Relaxed surfaces of CsLi4AlSAs2 (Ibam)

Miller indices refer to the conventional cell with roughly a = 6.0 Å, b = 40.3 Å, c = 6.0 Å. A slab's termination, or an adsorbate's site, needn't be the most stable one. Unless it was free, the lattice is the bulk crystal's, which may come from another functional.

A (010) slab (4 Al, 8 As, 4 Cs, 16 Li and 4 S atoms), relaxed in r2SCAN+rVV10:
36
Lattice="6.0048 0 0 0 6.0269 0 0 0 34.1639" pbc="T T F"
Cs 3.002 1.619 8.146
Cs 0 4.408 8.146
As 0 1.374 9.903
As 3.002 4.653 9.903
Al 1.501 0 11.324
Al 4.504 0 11.324
Li 1.501 3.013 11.325
Li 4.504 3.013 11.325
As 3.002 1.408 12.731
As 0 4.619 12.731
Li 1.501 0 14.329
Li 4.504 0 14.329
Li 1.501 3.013 14.294
Li 4.504 3.013 14.294
S 0 1.526 15.699
S 3.002 4.501 15.699
Li 1.501 0 17.082
Li 4.504 0 17.082
Li 1.501 3.013 17.082
Li 4.504 3.013 17.082
S 3.002 1.526 18.465
S 0 4.501 18.465
Li 1.501 0 19.835
Li 4.504 0 19.835
Li 1.501 3.013 19.87
Li 4.504 3.013 19.87
As 0 1.408 21.433
As 3.002 4.619 21.433
Al 1.501 0 22.84
Al 4.504 0 22.84
Li 1.501 3.013 22.839
Li 4.504 3.013 22.839
As 3.002 1.374 24.261
As 0 4.653 24.261
Cs 0 1.619 26.017
Cs 3.002 4.408 26.017

A (010) slab (8 Al, 16 As, 8 Cs, 32 Li and 8 S atoms), relaxed in r2SCAN+rVV10 with the first 40 atoms held:
72
Lattice="6.0048 0 0 0 6.0269 0 0 0 54.5857" pbc="T T F"
Li 1.501 0 17.082
Li 4.504 0 17.082
Li 1.501 3.013 17.082
Li 4.504 3.013 17.082
S 3.002 1.526 18.465
S 0 4.501 18.465
Li 1.501 0 19.836
Li 4.504 0 19.836
Li 1.501 3.013 19.869
Li 4.504 3.013 19.869
As 0 1.409 21.435
As 3.002 4.618 21.435
Al 1.501 0 22.841
Al 4.504 0 22.841
Li 1.501 3.013 22.836
Li 4.504 3.013 22.836
As 3.002 1.369 24.265
As 0 4.658 24.265
Cs 0 1.647 25.974
Cs 3.002 4.38 25.974
Cs 3.002 1.367 28.612
Cs 0 4.66 28.612
As 0 1.645 30.321
As 3.002 4.382 30.321
Li 1.501 0 31.749
Li 4.504 0 31.749
Al 1.501 3.013 31.745
Al 4.504 3.013 31.745
As 3.002 1.605 33.151
As 0 4.422 33.151
Li 1.501 0 34.717
Li 4.504 0 34.717
Li 1.501 3.013 34.75
Li 4.504 3.013 34.75
S 0 1.487 36.12
S 3.002 4.54 36.12
Li 1.501 0 37.504
Li 4.504 0 37.504
Li 1.501 3.013 37.504
Li 4.504 3.013 37.504
Cs 3.002 1.619 8.146
Cs 0 4.408 8.146
As 0 1.374 9.903
As 3.002 4.653 9.903
Al 1.501 0 11.324
Al 4.504 0 11.324
Li 1.501 3.013 11.325
Li 4.504 3.013 11.325
As 3.002 1.408 12.731
As 0 4.619 12.731
Li 1.501 0 14.329
Li 4.504 0 14.329
Li 1.501 3.013 14.294
Li 4.504 3.013 14.294
S 0 1.526 15.699
S 3.002 4.501 15.699
S 3.002 1.487 38.887
S 0 4.539 38.887
Li 1.501 0 40.292
Li 4.504 0 40.292
Li 1.501 3.013 40.257
Li 4.504 3.013 40.257
As 0 1.605 41.854
As 3.002 4.422 41.854
Li 1.501 0 43.261
Li 4.504 0 43.261
Al 1.501 3.013 43.262
Al 4.504 3.013 43.262
As 3.002 1.639 44.682
As 0 4.388 44.682
Cs 0 1.394 46.439
Cs 3.002 4.633 46.439
